Relaxed structures from a DFT study of these cases:
- methoxo(methyl)bis(methylcyclopentadienyl)hafnium adsorbed on a full inhibitor layer of butylphosphonic acid (bound by BuPO3H2 + OH* → PC4H10O3* + H2O; 3.3 per nm²) on amorphous HfO2 with 6.7 OH per nm²
- the reaction [C4H10O3P]H* + Hf(MeCp)2Me(OMe) → [C4H10O3P]Hf(MeCp)2(OMe)* + CH4 (Hf(MeCp)2Me(OMe) = methoxo(methyl)bis(methylcyclopentadienyl)hafnium) at a full inhibitor layer of butylphosphonic acid (bound by BuPO3H2 + OH* → PC4H10O3* + H2O; 3.3 per nm²) on amorphous HfO2 with 6.7 OH per nm²
- the reaction O-H* + Hf(MeCp)2Me(OMe) → O-Hf(MeCp)2(OMe)* + CH4 (Hf(MeCp)2Me(OMe) = methoxo(methyl)bis(methylcyclopentadienyl)hafnium) at a full inhibitor layer of butylphosphonic acid (bound by BuPO3H2 + OH* → PC4H10O3* + H2O; 3.3 per nm²) on amorphous HfO2 with 6.7 OH per nm²
- the reaction O-H* + Hf(MeCp)2Me(OMe) → O-Hf(MeCp)2Me* + MeOH (Hf(MeCp)2Me(OMe) = methoxo(methyl)bis(methylcyclopentadienyl)hafnium) at a full inhibitor layer of butylphosphonic acid (bound by BuPO3H2 + OH* → PC4H10O3* + H2O; 3.3 per nm²) on amorphous HfO2 with 6.7 OH per nm²
- methoxo(methyl)bis(methylcyclopentadienyl)hafnium adsorbed on a full inhibitor layer of butylphosphonic acid (bound by BuPO3H2 + OH* → PC4H10O3* + H2O; 3.3 per nm²), less one molecule per cell, on amorphous HfO2 with 6.7 OH per nm²
- the reaction O-H* + Hf(MeCp)2Me(OMe) → O-Hf(MeCp)2(OMe)* + CH4 (Hf(MeCp)2Me(OMe) = methoxo(methyl)bis(methylcyclopentadienyl)hafnium) at a full inhibitor layer of butylphosphonic acid (bound by BuPO3H2 + OH* → PC4H10O3* + H2O; 3.3 per nm²), less one molecule per cell, on amorphous HfO2 with 6.7 OH per nm²
- the reaction O-H* + Hf(MeCp)2Me(OMe) → O-Hf(MeCp)2Me* + MeOH (Hf(MeCp)2Me(OMe) = methoxo(methyl)bis(methylcyclopentadienyl)hafnium) at a full inhibitor layer of butylphosphonic acid (bound by BuPO3H2 + OH* → PC4H10O3* + H2O; 3.3 per nm²), less one molecule per cell, on amorphous HfO2 with 6.7 OH per nm²
- the reaction [C4H9O3P]H* + Hf(MeCp)2Me(OMe) → [C4H9O3P]Hf(MeCp)2(OMe)* + CH4 (Hf(MeCp)2Me(OMe) = methoxo(methyl)bis(methylcyclopentadienyl)hafnium) at a full inhibitor layer of butylphosphonic acid (bound by BuPO3H2 + OH* → PC4H10O3* + H2O; 3.3 per nm²), less one molecule per cell, on amorphous HfO2 with 6.7 OH per nm²

They can include metastable forms and reference structures, such as a clean host or a free molecule. Learned potentials proposed many of the starting structures, and made any amorphous part.

A slab (C26H61Hf29O70P3), relaxed in r2SCAN+rVV10 with the first 49 atoms held:
189
Lattice="11.0452 0 0 -0.3012 10.8186 0 0 0 32.5" pbc="T T F"
H 3.936 6.808 6
O 4.147 7.473 6.655
H 0.503 1.544 7.021
H 2.618 3.776 7.005
O 1.034 0.885 7.479
O 1.971 3.436 7.627
H 6.892 8.544 7.691
O 1.544 9.102 7.869
O 9.528 8.735 8.066
Hf 3.057 7.979 8.209
H 4.377 10.627 8.22
O 2.018 6.307 8.3
O 4.565 9.685 8.312
O 6.901 8.257 8.61
Hf -0.088 9.996 8.559
O 10.165 4.413 8.75
Hf 2.333 1.742 8.914
O 4.261 1.958 8.916
Hf 1.026 4.792 8.981
H 6.879 6.044 8.958
O 9.872 0.572 9.287
O 6.962 5.309 9.578
O 7.571 2.533 9.751
Hf 8.725 8.243 9.782
O 1.72 0.124 9.932
Hf 5.617 9.168 10.042
O 1.548 3.061 10.13
Hf 8.717 4.309 10.109
O 3.958 7.954 10.117
Hf 5.618 2.347 10.356
O 9.403 6.454 10.389
O 10.53 9.066 10.431
O 5.564 0.263 10.567
Hf 8.797 1.012 10.78
O 7.66 9.826 10.836
O 0.983 5.385 10.872
O 5.046 4.194 10.951
O 6.887 7.56 10.973
O 9.74 2.813 11.216
Hf 6.206 5.764 11.69
O 1.466 8.172 11.661
Hf 0.733 10.249 11.7
Hf -0.152 6.857 11.828
Hf 0.517 3.438 11.92
O 7.726 4.499 11.956
O 4.279 2.079 12.061
O 6.846 1.814 12.203
Hf 3.387 7.977 12.179
O 5.192 9.052 12.168
O 9.946 0.155 12.262
O 0.984 1.452 12.306
O 4.207 6.097 12.372
O 2.819 10.147 12.575
Hf 5.155 0.303 12.671
O 10.358 5.026 12.655
Hf 7.394 8.7 12.735
Hf 4.019 4.008 12.76
O 9.403 8.088 12.764
O 2.135 3.759 13.177
O 6.764 6.867 13.398
O 6.689 10.456 13.5
Hf 7.447 3.086 13.649
O 0.443 9.876 13.69
O 0.381 6.881 13.933
Hf 10.823 1.052 13.954
O 5.618 4.071 13.969
O 8.877 1.744 14.222
O -0.002 3.11 14.206
O 3.097 8.039 14.237
O 8.21 4.831 14.516
O 4.409 0.259 14.566
Hf 10.216 5.077 14.694
Hf 10.172 8.546 14.728
Hf 2.254 10.084 14.719
O 7.948 8.749 14.827
O 1.631 1.111 15.023
O 3.259 5.087 15.035
H 4.753 6.977 14.951
Hf 7.94 0.144 15.138
O 6.58 1.806 15.141
Hf 1.867 3.314 15.252
Hf 7.433 6.629 15.308
Hf 1.93 6.811 15.393
O 9.67 10.519 15.405
O 5.323 6.569 15.62
O 3.776 2.72 15.734
O 9.471 6.82 15.652
O 0.895 5.084 15.775
O 0.962 8.625 15.795
Hf 4.953 4.481 16.054
Hf 5.005 1.172 16.318
O 9.625 3.926 16.535
H 10.146 0.815 16.705
O 6.891 5.128 16.695
O 3.247 10.17 16.697
O 6.343 10.596 16.729
H 7.548 4.43 16.834
O 0.822 2.804 17.085
H 6.359 9.692 17.086
O 9.705 1.494 17.275
O 5.758 2.877 17.344
O 2.561 6.963 17.331
O 7.02 7.82 17.265
P 10.381 2.941 17.395
H 6.183 7.506 17.706
O 4.09 5.014 17.847
H 1.365 0.819 17.929
H 7.704 7.76 17.952
H 0.855 9.894 18.103
H 5.371 2.953 18.224
P 3.083 10.506 18.212
O 4.229 0.963 18.33
P 3.564 6.373 18.327
C 1.352 10.772 18.533
O 4.712 7.359 18.574
H 4.158 8.515 18.847
H 8.037 2.614 18.899
H 8.18 4.352 18.866
H 8.456 0.338 18.958
C 10.064 3.326 19.118
O 3.576 9.409 19.157
C 8.557 3.455 19.368
H 10.601 4.247 19.368
H 10.112 8.882 19.494
H 1.778 5.551 19.641
H 10.492 2.522 19.725
H 9.412 6.298 19.761
C 9.136 8.518 19.782
C 2.695 6.107 19.87
C 8.762 7.148 19.906
C 1.28 0.154 20.001
H 1.729 2.26 20.005
C 7.987 9.316 20.034
C 7.896 10.803 19.957
H 0.187 0.227 20.066
H 7.18 0.313 20.178
H 2.401 7.101 20.224
C 7.404 7.104 20.281
H 6.151 4.168 20.405
C 6.932 8.439 20.365
H 6.819 6.216 20.457
H 3.772 4.376 20.555
H 5.93 8.743 20.63
H 1.264 10.081 20.57
H 8.873 0.473 20.665
H 2.983 1.274 20.713
C 1.896 1.39 20.651
H 6.291 2.438 20.682
C 8.169 3.513 20.839
C 3.527 5.379 20.922
C 6.659 3.414 21.011
H 4.481 5.902 21.059
H 0.351 7.152 21.156
H 8.532 4.449 21.281
H 8.66 2.701 21.387
C 1.317 1.638 22.038
H 0.229 1.753 21.994
H 6.351 3.562 22.048
H 1.846 4.787 22.122
C -0.073 7.323 22.133
Hf 8.602 8.154 22.226
C 2.82 5.271 22.266
H 1.729 2.538 22.496
H 0.381 9.477 22.506
H 10.08 5.352 22.649
H 2.597 6.275 22.643
H 7.126 0.651 22.712
H 1.532 0.803 22.709
H 6.035 7.114 22.821
C -0.062 8.551 22.841
H 3.874 3.497 22.935
C 10.281 6.379 22.914
O 8.025 9.819 22.979
H 7.177 5.793 23.079
C 7.028 6.87 23.215
H 8.756 0.977 23.336
C 3.642 4.505 23.292
C 7.918 0.268 23.368
H 4.591 5.012 23.486
C 9.884 7.021 24.117
C 10.336 8.355 24.089
H 3.112 4.411 24.241
H 7.005 7.058 24.294
H 7.533 0.248 24.393
H 10.198 10.389 24.738
H 9.324 6.564 24.919
C 10.163 9.383 25.156
H 9.208 9.266 25.672
H -0.087 9.304 25.902

A slab (C26H61Hf29O70P3), relaxed in r2SCAN+rVV10 with the first 49 atoms held:
189
Lattice="11.0452 0 0 -0.3012 10.8186 0 0 0 32.5" pbc="T T F"
H 3.936 6.808 6
O 4.147 7.473 6.655
H 0.503 1.544 7.021
H 2.618 3.776 7.005
O 1.034 0.885 7.479
O 1.971 3.436 7.627
H 6.892 8.544 7.691
O 1.544 9.102 7.87
O 9.528 8.735 8.066
Hf 3.057 7.979 8.209
H 4.377 10.627 8.22
O 2.018 6.307 8.3
O 4.565 9.685 8.312
O 6.901 8.257 8.61
Hf -0.088 9.996 8.559
O 10.165 4.413 8.75
Hf 2.333 1.742 8.914
O 4.261 1.958 8.916
Hf 1.026 4.792 8.981
H 6.879 6.044 8.958
O 9.872 0.572 9.287
O 6.962 5.309 9.578
O 7.571 2.533 9.751
Hf 8.725 8.243 9.782
O 1.72 0.124 9.932
Hf 5.617 9.168 10.042
O 1.548 3.061 10.13
Hf 8.717 4.309 10.109
O 3.958 7.954 10.117
Hf 5.618 2.347 10.356
O 9.403 6.454 10.389
O 10.53 9.066 10.431
O 5.564 0.263 10.567
Hf 8.797 1.012 10.78
O 7.66 9.826 10.836
O 0.983 5.385 10.872
O 5.046 4.194 10.951
O 6.887 7.56 10.973
O 9.74 2.813 11.216
Hf 6.206 5.764 11.69
O 1.466 8.172 11.661
Hf 0.733 10.249 11.7
Hf -0.152 6.857 11.828
Hf 0.517 3.438 11.92
O 7.726 4.499 11.956
O 4.279 2.079 12.061
O 6.846 1.814 12.203
Hf 3.387 7.977 12.179
O 5.192 9.052 12.168
O 9.938 0.156 12.271
O 0.98 1.45 12.302
O 4.209 6.097 12.374
O 2.817 10.145 12.575
Hf 5.151 0.3 12.674
O 10.356 5.029 12.654
Hf 7.399 8.701 12.73
Hf 4.022 4.006 12.754
O 9.407 8.087 12.764
O 2.139 3.772 13.167
O 6.765 6.868 13.395
O 6.693 10.455 13.487
Hf 7.445 3.08 13.651
O 0.44 9.878 13.696
O 0.38 6.884 13.937
Hf 10.823 1.053 13.961
O 5.617 4.075 13.971
O 8.881 1.753 14.234
O 0.003 3.114 14.193
O 3.093 8.033 14.241
O 8.208 4.827 14.52
O 4.415 0.239 14.569
Hf 10.214 5.071 14.691
Hf 10.171 8.556 14.733
Hf 2.253 10.09 14.735
O 7.959 8.754 14.818
H 4.748 6.961 14.941
O 1.639 1.119 15.006
Hf 7.939 0.141 15.127
O 6.575 1.8 15.123
O 3.254 5.086 15.051
Hf 1.875 3.318 15.24
Hf 7.435 6.626 15.3
Hf 1.916 6.815 15.393
O 9.666 10.539 15.43
O 5.318 6.559 15.613
O 3.78 2.716 15.735
O 9.471 6.82 15.653
O 0.888 5.085 15.768
O 0.961 8.622 15.804
Hf 4.958 4.473 16.046
Hf 5.008 1.163 16.322
O 9.633 3.9 16.535
O 6.889 5.139 16.704
O 3.205 10.218 16.711
O 6.344 10.593 16.704
H 10.123 0.865 16.832
H 7.537 4.435 16.853
O 0.855 2.813 17.056
H 6.366 9.697 17.08
O 6.992 7.837 17.206
O 5.779 2.88 17.328
P 10.431 2.981 17.43
O 2.496 6.905 17.373
O 9.762 1.528 17.469
H 6.17 7.496 17.639
O 4.088 4.99 17.863
H 7.661 7.858 17.914
H 1.461 0.929 17.96
H 5.411 2.948 18.216
O 4.348 0.921 18.342
P 3.52 6.324 18.337
H 10.18 6.815 18.329
H 0.841 10.055 18.339
P 3.122 10.507 18.255
O 4.691 7.334 18.532
C 1.731 0.112 18.634
H 4.247 8.322 18.782
H 8.319 4.418 18.962
H 9.547 10.25 18.975
C 10.284 3.535 19.125
H 0.084 8.075 19.109
O 3.567 9.37 19.141
H 10.814 4.492 19.174
C 10.284 7.4 19.25
C 8.821 9.551 19.364
H 8.306 2.742 19.455
H 7.313 0.01 19.626
C 8.838 3.69 19.596
C 9.03 8.156 19.551
C 7.479 9.858 19.707
H 2.107 2.546 19.813
H 10.83 2.83 19.759
H 1.898 5.446 19.835
C 2.765 6.106 19.941
C 1.482 0.503 20.092
H 10.536 6.72 20.067
C 7.825 7.629 20.081
H 0.407 0.684 20.221
H 2.389 7.096 20.222
C 6.869 8.682 20.172
H 7.652 6.6 20.353
H 3.331 1.522 20.513
C 2.26 1.739 20.539
H 5.852 8.588 20.522
H 1.425 10.48 20.748
H 3.969 4.524 20.78
H 4.697 6.115 20.905
H 6.641 4.712 20.958
C 3.746 5.577 20.99
C 8.73 4.125 21.054
H 9.056 1.37 21.172
H 9.133 5.138 21.166
H 6.903 3.048 21.471
C 7.294 4.066 21.551
H 9.36 3.486 21.681
C 1.865 2.197 21.934
H 1.414 8.366 21.855
Hf 8.637 9.196 21.872
H 6.651 0.506 22.018
H 0.811 2.489 21.98
C 8.861 0.821 22.08
O 10.431 8.531 22.113
H 2.458 3.051 22.258
C 3.223 5.726 22.414
C 7.594 0.365 22.525
H 2.229 5.271 22.488
H 7.21 4.373 22.594
H 3.085 6.791 22.627
C 0.667 8.507 22.645
H 2.019 1.396 22.664
H 7.953 6.607 22.75
C 9.823 0.413 23.034
H 10.887 0.587 22.973
H 6.519 7.605 22.967
C 7.609 7.592 23.083
H 4.338 4.056 23.241
H 0.907 9.443 23.169
C 4.163 5.116 23.445
H 5.134 5.616 23.429
H 0.769 7.681 23.358
C 7.49 10.475 23.729
C 8.871 10.503 24.054
H 7.819 7.66 24.155
H 6.722 9.984 24.306
H 3.758 5.2 24.455
H 10.598 9.946 25.192
C 9.511 9.898 25.26
H 9.229 8.851 25.388
H 9.211 10.43 26.165

A slab (C26H61Hf29O70P3), relaxed in r2SCAN+rVV10 with the first 49 atoms held:
189
Lattice="11.0452 0 0 -0.3012 10.8186 0 0 0 32.5" pbc="T T F"
H 3.936 6.808 6
O 4.147 7.473 6.655
H 0.503 1.544 7.021
H 2.618 3.776 7.005
O 1.034 0.885 7.479
O 1.971 3.436 7.627
H 6.892 8.544 7.691
O 1.544 9.102 7.869
O 9.528 8.735 8.066
Hf 3.057 7.979 8.209
H 4.377 10.627 8.22
O 2.018 6.307 8.3
O 4.565 9.685 8.312
O 6.901 8.257 8.61
Hf -0.088 9.996 8.559
O 10.165 4.413 8.75
Hf 2.333 1.742 8.914
O 4.261 1.958 8.916
Hf 1.026 4.792 8.981
H 6.879 6.044 8.958
O 9.872 0.572 9.287
O 6.962 5.309 9.578
O 7.571 2.533 9.751
Hf 8.725 8.243 9.782
O 1.72 0.124 9.932
Hf 5.617 9.168 10.042
O 1.548 3.061 10.13
Hf 8.717 4.309 10.109
O 3.958 7.954 10.117
Hf 5.618 2.347 10.356
O 9.403 6.454 10.389
O 10.53 9.066 10.431
O 5.564 0.263 10.567
Hf 8.797 1.012 10.78
O 7.66 9.826 10.836
O 0.983 5.385 10.872
O 5.046 4.194 10.951
O 6.887 7.56 10.973
O 9.74 2.813 11.216
Hf 6.206 5.764 11.69
O 1.466 8.172 11.661
Hf 0.733 10.249 11.7
Hf -0.152 6.857 11.828
Hf 0.517 3.438 11.92
O 7.726 4.499 11.956
O 4.279 2.079 12.061
O 6.846 1.814 12.203
Hf 3.387 7.977 12.179
O 5.192 9.052 12.168
O 9.903 0.164 12.289
O 0.957 1.443 12.303
O 4.203 6.103 12.355
O 10.351 5.032 12.642
O 2.805 10.154 12.573
Hf 5.163 0.307 12.685
Hf 7.393 8.712 12.739
Hf 4.036 4.017 12.762
O 9.393 8.094 12.795
O 2.146 3.772 13.153
O 6.771 6.86 13.374
O 6.682 10.437 13.539
Hf 7.459 3.063 13.644
O 0.412 9.881 13.694
O 5.662 4.15 13.943
O 0.395 6.876 13.925
Hf 10.786 1.044 13.972
O -0.001 3.106 14.171
O 3.114 8.052 14.239
O 8.865 1.743 14.32
O 8.235 4.806 14.516
O 4.415 0.211 14.581
Hf 10.252 5.063 14.676
Hf 2.241 10.087 14.715
Hf 10.167 8.561 14.752
O 7.911 8.699 14.901
O 1.637 1.119 14.99
O 6.517 1.828 15.045
O 3.305 5.141 14.99
H 4.82 7.121 15.042
Hf 7.882 0.12 15.228
Hf 1.908 3.293 15.203
Hf 7.475 6.577 15.23
Hf 1.939 6.808 15.365
O 9.636 10.523 15.467
O 9.491 6.793 15.62
O 3.824 2.755 15.655
O 0.933 5.062 15.731
O 5.394 6.664 15.677
O 0.968 8.624 15.776
Hf 4.98 4.526 16.012
Hf 5.054 1.155 16.304
O 9.665 3.947 16.56
O 6.91 5.24 16.746
O 3.148 10.216 16.71
O 6.363 10.714 16.823
H 10.103 0.955 16.923
O 0.887 2.803 17.004
H 7.556 4.552 16.961
O 5.78 2.925 17.298
P 10.497 3.056 17.446
O 2.412 6.893 17.368
O 9.788 1.623 17.577
H 9.804 8.77 17.55
H 6.638 9.109 17.725
H 1.287 0.82 17.832
O 4.034 4.989 17.774
H 5.355 3.031 18.157
H 9.488 7.156 18.183
P 3.012 10.594 18.205
O 4.204 1.017 18.316
P 3.435 6.287 18.33
H 6.034 7.785 18.326
H 0.059 7.851 18.299
C 10.035 8.081 18.365
O 6.831 8.383 18.364
H 6.438 10.702 18.485
C 1.637 0.167 18.634
H 0.762 10.056 18.59
O 4.51 7.314 18.658
H 3.947 8.565 18.83
H 10.608 4.805 18.978
H 9.169 10.784 19.037
C 10.559 3.719 19.113
O 3.47 9.465 19.142
H 7.126 1.862 19.212
H 8.142 6.319 19.39
H 0.476 3.4 19.523
O 6.514 10.66 19.484
H 1.688 5.294 19.604
H 8.487 3.757 19.735
C 9.688 8.722 19.659
C 9.306 10.065 19.831
C 2.613 5.816 19.857
H 6.473 6.143 19.908
C 1.483 0.861 19.991
C 6.734 1.183 19.97
H 2.125 1.751 20.013
H 0.45 1.217 20.064
H 9.339 2.264 20.115
C 9.444 3.352 20.082
H 5.695 1.443 20.181
H 3.696 3.989 20.172
C 7.452 6.531 20.211
H 2.333 6.733 20.388
Hf 7.288 8.783 20.596
C 3.524 4.929 20.708
H 4.508 5.403 20.804
H 7.331 1.267 20.875
H 4.259 7.976 20.854
C 9.718 8.128 20.95
H 7.782 5.958 21.082
H 0.871 9.889 21.129
H 9.97 7.1 21.159
C 9.098 10.309 21.211
H 2.512 10.481 21.197
C 1.469 10.803 21.204
H 9.873 4.962 21.432
H 4.754 10.532 21.443
C 9.745 3.876 21.481
C 5.001 8.331 21.544
H 9.143 0.437 21.66
H 10.707 3.469 21.813
C 9.389 9.11 21.905
C 5.269 9.682 21.862
H 2.001 4.136 22.001
C 2.977 4.626 22.095
H 7.683 3.871 22.153
H 5.935 6.457 22.293
C 5.889 7.533 22.296
H 4.127 2.806 22.36
C 1.458 0.702 22.509
C 8.664 3.526 22.492
H 0.404 0.993 22.552
H 2.055 1.612 22.611
H 8.603 2.445 22.637
H 2.802 5.564 22.633
C 6.328 9.733 22.793
C 3.927 3.741 22.893
H 6.835 1.041 23.027
H 4.887 4.241 23.047
C 6.716 8.388 23.048
H 9.374 8.977 22.973
H 1.665 0.07 23.374
C 7.099 0.117 23.543
H 8.862 3.974 23.468
H 8.178 0.111 23.713
H 7.482 8.075 23.74
H 3.523 3.486 23.874
H 6.62 0.15 24.525

A slab (C25H57Hf29O69P3), relaxed in r2SCAN+rVV10 with the first 49 atoms held:
183
Lattice="11.0452 0 0 -0.3012 10.8186 0 0 0 32.5" pbc="T T F"
H 3.936 6.808 6
O 4.147 7.473 6.655
H 0.503 1.544 7.021
H 2.618 3.776 7.005
O 1.034 0.885 7.479
O 1.971 3.436 7.627
H 6.892 8.544 7.691
O 1.544 9.102 7.869
O 9.528 8.735 8.066
Hf 3.057 7.979 8.209
H 4.377 10.627 8.22
O 2.018 6.307 8.3
O 4.565 9.685 8.312
O 6.901 8.257 8.61
Hf -0.088 9.996 8.559
O 10.165 4.413 8.75
Hf 2.333 1.742 8.914
O 4.261 1.958 8.916
Hf 1.026 4.792 8.981
H 6.879 6.044 8.958
O 9.872 0.572 9.287
O 6.962 5.309 9.578
O 7.571 2.533 9.751
Hf 8.725 8.243 9.782
O 1.72 0.124 9.932
Hf 5.617 9.168 10.042
O 1.548 3.061 10.13
Hf 8.717 4.309 10.109
O 3.958 7.954 10.117
Hf 5.618 2.347 10.356
O 9.403 6.454 10.389
O 10.53 9.066 10.431
O 5.564 0.263 10.567
Hf 8.797 1.012 10.78
O 7.66 9.826 10.836
O 0.983 5.385 10.872
O 5.046 4.194 10.951
O 6.887 7.56 10.973
O 9.74 2.813 11.216
Hf 6.206 5.764 11.69
O 1.466 8.172 11.661
Hf 0.733 10.249 11.7
Hf -0.152 6.857 11.828
Hf 0.517 3.438 11.92
O 7.726 4.499 11.956
O 4.279 2.079 12.061
O 6.846 1.814 12.203
Hf 3.387 7.977 12.179
O 5.192 9.052 12.168
O 9.92 0.161 12.278
O 0.966 1.446 12.299
O 4.206 6.1 12.364
O 10.348 5.033 12.64
O 2.815 10.155 12.577
Hf 5.153 0.303 12.686
Hf 7.395 8.705 12.733
Hf 4.035 4.016 12.764
O 9.393 8.095 12.791
O 2.148 3.77 13.159
O 6.767 6.858 13.372
O 6.696 10.442 13.516
Hf 7.44 3.059 13.655
O 0.424 9.881 13.693
O 0.391 6.882 13.925
Hf 10.8 1.048 13.962
O 5.64 4.108 13.973
O -0.005 3.11 14.166
O 3.111 8.051 14.242
O 8.865 1.737 14.285
O 8.217 4.811 14.505
O 4.423 0.223 14.59
Hf 10.237 5.066 14.673
Hf 2.244 10.092 14.724
Hf 10.175 8.555 14.751
O 7.908 8.704 14.895
O 1.639 1.128 14.981
O 3.293 5.128 15.012
H 4.806 7.099 15.02
O 6.536 1.783 15.087
Hf 7.911 0.12 15.186
Hf 1.892 3.305 15.212
Hf 7.466 6.579 15.23
Hf 1.937 6.808 15.376
O 9.641 10.521 15.434
O 9.482 6.795 15.619
O 3.799 2.752 15.721
O 0.914 5.069 15.73
O 5.382 6.649 15.658
O 0.968 8.628 15.78
Hf 4.969 4.543 16.059
Hf 5.006 1.19 16.334
O 9.627 3.943 16.531
O 3.124 10.292 16.718
O 6.911 5.255 16.755
O 6.369 10.689 16.817
H 10.132 0.936 16.948
O 0.842 2.811 16.989
H 7.559 4.565 16.966
O 5.799 2.929 17.298
P 10.449 3.053 17.431
O 2.417 6.89 17.363
O 9.747 1.617 17.541
H 9.444 8.794 17.599
H 6.482 10.073 17.599
O 4.052 5.02 17.812
H 1.331 0.949 17.853
H 5.491 3.019 18.206
H -0.116 8.033 18.182
P 2.999 10.61 18.24
H 9.389 7.188 18.316
O 4.289 0.961 18.374
P 3.438 6.321 18.354
C 9.863 8.168 18.391
H 0.727 10.189 18.595
C 1.643 0.274 18.652
O 4.499 7.362 18.668
H 5.946 8.39 18.677
H 3.898 8.533 18.849
O 6.68 9.001 18.885
H 10.53 4.807 18.952
H 9.23 0.025 19.125
C 10.5 3.72 19.093
O 3.333 9.419 19.133
H 0.43 3.427 19.488
H 1.695 5.299 19.608
H 8.162 6.204 19.749
C 9.626 8.818 19.71
H 8.441 3.728 19.782
C 2.596 5.858 19.871
C 9.178 10.142 19.909
C 1.492 0.959 20.014
H 2.137 1.847 20.043
H 0.459 1.314 20.086
C 9.417 3.348 20.101
H 9.331 2.259 20.168
H 6.462 6.13 20.202
H 3.749 4.087 20.262
H 2.272 6.781 20.366
C 7.447 6.481 20.531
C 3.51 5.026 20.773
Hf 7.307 8.711 20.772
H 4.465 5.545 20.909
H 4.326 7.869 20.898
H 4.755 10.509 20.931
C 9.783 8.234 20.994
H 0.864 9.985 21.142
C 1.77 0.076 21.223
H 10.109 7.222 21.185
H 2.51 10.568 21.225
C 9.055 10.377 21.297
H 9.86 5.018 21.364
H 7.715 5.929 21.435
C 9.783 3.93 21.463
C 4.968 8.392 21.584
C 5.201 9.786 21.599
H 10.784 3.576 21.737
H 9.05 0.485 21.756
H 1.966 4.183 22.011
C 9.444 9.194 21.972
C 2.914 4.718 22.14
H 6.88 1.33 22.27
H 7.778 3.813 22.281
C 1.454 0.794 22.528
H 4.122 2.952 22.49
H 0.405 1.103 22.56
H 2.068 1.691 22.642
C 8.805 3.579 22.571
C 5.782 7.805 22.577
C 6.144 10.072 22.614
H 2.672 5.656 22.653
H 8.85 2.515 22.805
H 5.845 6.752 22.804
C 3.865 3.889 22.992
H 9.477 9.053 23.041
C 6.822 0.615 23.092
H 4.799 4.429 23.171
C 6.508 8.836 23.21
H 1.639 0.153 23.392
H 9.029 4.125 23.489
H 7.777 0.612 23.619
H 6.066 0.986 23.791
H 3.432 3.64 23.963
H 7.21 8.717 24.023

A slab (C12H41Hf28O69P3), relaxed in r2SCAN+rVV10 with the first 49 atoms held:
153
Lattice="11.0452 0 0 -0.3012 10.8186 0 0 0 32.5" pbc="T T F"
H 3.936 6.808 6
O 4.147 7.473 6.655
H 0.503 1.544 7.021
H 2.618 3.776 7.005
O 1.034 0.885 7.479
O 1.971 3.436 7.627
H 6.892 8.544 7.691
O 1.544 9.102 7.869
O 9.528 8.735 8.066
Hf 3.057 7.979 8.209
H 4.377 10.627 8.22
O 2.018 6.307 8.3
O 4.565 9.685 8.312
O 6.901 8.257 8.61
Hf -0.088 9.996 8.559
O 10.165 4.413 8.75
Hf 2.333 1.742 8.914
O 4.261 1.958 8.916
Hf 1.026 4.792 8.981
H 6.879 6.044 8.958
O 9.872 0.572 9.287
O 6.962 5.309 9.578
O 7.571 2.533 9.751
Hf 8.725 8.243 9.782
O 1.72 0.124 9.932
Hf 5.617 9.168 10.042
O 1.548 3.061 10.13
Hf 8.717 4.309 10.109
O 3.958 7.954 10.117
Hf 5.618 2.347 10.356
O 9.403 6.454 10.389
O 10.53 9.066 10.431
O 5.564 0.263 10.567
Hf 8.797 1.012 10.78
O 7.66 9.826 10.836
O 0.983 5.385 10.872
O 5.046 4.194 10.951
O 6.887 7.56 10.973
O 9.74 2.813 11.216
Hf 6.206 5.764 11.69
O 1.466 8.172 11.661
Hf 0.733 10.249 11.7
Hf -0.152 6.857 11.828
Hf 0.517 3.438 11.92
O 7.726 4.499 11.956
O 4.279 2.079 12.061
O 6.846 1.814 12.203
Hf 3.387 7.977 12.179
O 5.192 9.052 12.168
O 9.945 0.155 12.262
O 0.982 1.452 12.305
O 4.207 6.096 12.371
O 2.819 10.149 12.574
Hf 5.153 0.303 12.673
O 10.358 5.026 12.654
Hf 7.392 8.698 12.736
Hf 4.021 4.01 12.764
O 9.399 8.088 12.766
O 2.137 3.758 13.175
O 6.761 6.864 13.397
O 6.692 10.455 13.499
Hf 7.448 3.087 13.647
O 0.442 9.875 13.689
O 0.378 6.879 13.93
Hf 10.822 1.052 13.954
O 5.622 4.069 13.973
O 8.877 1.745 14.224
O 0.001 3.113 14.205
O 3.102 8.041 14.232
O 8.215 4.838 14.509
O 4.409 0.252 14.571
Hf 10.222 5.077 14.695
Hf 10.172 8.543 14.727
Hf 2.25 10.084 14.72
O 7.938 8.74 14.837
O 1.633 1.112 15.017
O 3.268 5.079 15.028
H 4.759 6.988 14.973
Hf 7.94 0.143 15.138
O 6.58 1.803 15.14
Hf 1.87 3.316 15.251
Hf 7.436 6.622 15.303
Hf 1.941 6.814 15.39
O 9.667 10.514 15.397
O 5.333 6.572 15.634
O 3.774 2.717 15.745
O 9.473 6.82 15.66
O 0.902 5.091 15.782
O 0.962 8.619 15.79
Hf 4.956 4.48 16.064
Hf 5.008 1.171 16.319
O 9.62 3.919 16.527
H 10.151 0.814 16.728
O 6.903 5.124 16.695
O 3.213 10.178 16.708
O 6.334 10.585 16.719
H 7.561 4.425 16.831
O 0.817 2.803 17.072
H 6.345 9.684 17.08
O 9.702 1.491 17.291
O 5.768 2.874 17.341
O 2.676 7.008 17.274
O 7.018 7.802 17.327
P 10.377 2.939 17.393
H 6.172 7.489 17.771
O 4.115 5.018 17.859
H 1.367 0.867 17.954
H 7.715 7.698 17.984
H 5.397 2.956 18.226
H 0.817 9.957 18.223
P 3.064 10.523 18.219
O 4.259 0.944 18.334
P 3.604 6.391 18.33
C 1.655 0.022 18.587
O 4.758 7.343 18.649
H 8.098 2.499 18.949
H 8.126 4.245 18.948
H 4.127 8.593 18.91
C 10.082 3.341 19.112
O 3.51 9.406 19.176
H 10.549 4.307 19.323
C 8.579 3.365 19.414
H 1.746 5.47 19.366
H 10.59 2.588 19.721
C 2.548 6.107 19.755
H 1.913 2.385 19.939
H 2.097 7.075 20
C 1.346 0.308 20.059
H 0.261 0.443 20.154
H 3.14 1.355 20.628
C 2.062 1.536 20.618
H 6.303 2.442 20.681
H 6.271 4.208 20.714
H 3.677 4.539 20.727
H 1.298 10.252 20.665
C 8.257 3.356 20.902
C 3.182 5.479 20.996
C 6.753 3.325 21.144
H 5.05 6.546 21.114
H 8.725 2.481 21.367
H 8.698 4.235 21.385
H 2.372 5.208 21.683
C 4.158 6.394 21.728
H 3.702 7.385 21.842
C 1.585 1.887 22.02
H 0.526 2.158 22.024
H 6.518 3.298 22.208
H 2.146 2.726 22.436
H 1.708 1.036 22.696
H 4.975 4.847 23.008
C 4.541 5.845 23.095
H 5.27 6.483 23.596
H 3.664 5.765 23.743
